Relaxed structures from a DFT study of a free-standing (001) film of 6 cation layers cut from tetragonal (P42/nmc) ZrO2; indexed on a 3.6 × 3.6 × 5.2 Å cell, at +1.5% biaxial strain, bare

They can include metastable forms, forms that only their symmetry keeps from distorting, and reference structures, such as a clean host or a free molecule. Many lattices were held, and may come from another functional. Learned potentials proposed many of the starting structures, and made any amorphous part.

A bulk crystal (ZrO2), relaxed in r2SCAN+rVV10 with the lattice of the film's plane held:
{"group": "P4_2/nmc", "origin": 2, "cell": {"a": 3.649, "c": 5.174}, "sites": [["O", "4d", 0.25, 0.25, 0.0531], ["Zr", "2a", 0.25, 0.75, 0.25]]}

A film (24 O and 12 Zr atoms), relaxed in r2SCAN+rVV10:
36
Lattice="5.16 0 0 0 5.16 0 0 0 29" pbc="T T F"
O 0.863 1.642 6.983
O 3.443 4.222 6.983
Zr 2.109 0.395 7.874
Zr 4.689 2.975 7.874
O 3.562 1.523 8.752
O 0.982 4.103 8.752
O 1.184 1.322 9.67
O 3.764 3.902 9.67
Zr 2.662 2.422 10.598
Zr 0.082 5.002 10.598
O 3.932 1.151 11.549
O 1.352 3.731 11.549
O 1.378 1.149 12.224
O 3.958 3.729 12.224
Zr 0.119 2.472 13.199
Zr 2.699 5.052 13.199
O 3.998 1.164 14.183
O 1.418 3.744 14.183
O 1.416 1.172 14.821
O 3.996 3.752 14.821
Zr 2.679 2.486 15.805
Zr 0.099 5.066 15.805
O 3.985 1.205 16.78
O 1.405 3.785 16.78
O 1.398 1.226 17.453
O 3.978 3.806 17.453
Zr 0.131 2.5 18.405
Zr 2.711 5.08 18.405
O 3.818 1.392 19.335
O 1.238 3.972 19.335
O 1.043 1.587 20.245
O 3.623 4.167 20.245
Zr 4.756 0.454 21.125
Zr 2.177 3.034 21.125
O 3.509 1.701 22.017
O 0.929 4.281 22.017

A film (24 O and 12 Zr atoms), relaxed in r2SCAN+rVV10:
36
Lattice="5.16 0 0 0 5.16 0 0 0 29.3" pbc="T T F"
O 2.353 4.045 6.981
O 4.733 1.51 7.24
Zr 1.102 2.784 7.881
Zr 3.531 0.159 8.097
O 4.994 4.054 8.675
O 1.957 1.273 9.015
O 2.256 3.807 9.582
O 4.34 1.013 9.981
Zr 0.78 4.948 10.486
Zr 3.093 2.359 10.829
O 4.674 3.604 11.314
O 1.515 1.285 11.783
O 1.91 3.9 12.186
O 3.911 1.565 12.672
Zr 0.366 2.8 13.13
Zr 2.646 0.216 13.511
O 4.259 4.148 13.962
O 1.083 1.307 14.469
O 1.494 3.853 14.831
O 3.478 1.012 15.338
Zr 5.09 4.945 15.789
Zr 2.211 2.36 16.17
O 3.826 3.595 16.629
O 0.667 1.26 17.114
O 1.062 3.875 17.517
O 3.063 1.556 17.986
Zr 4.644 2.801 18.471
Zr 1.797 0.211 18.814
O 3.397 4.147 19.32
O 0.321 1.352 19.718
O 0.62 3.887 20.285
O 2.743 1.106 20.625
Zr 4.206 5.001 21.204
Zr 1.476 2.375 21.419
O 3.004 3.65 22.061
O 0.225 1.115 22.319
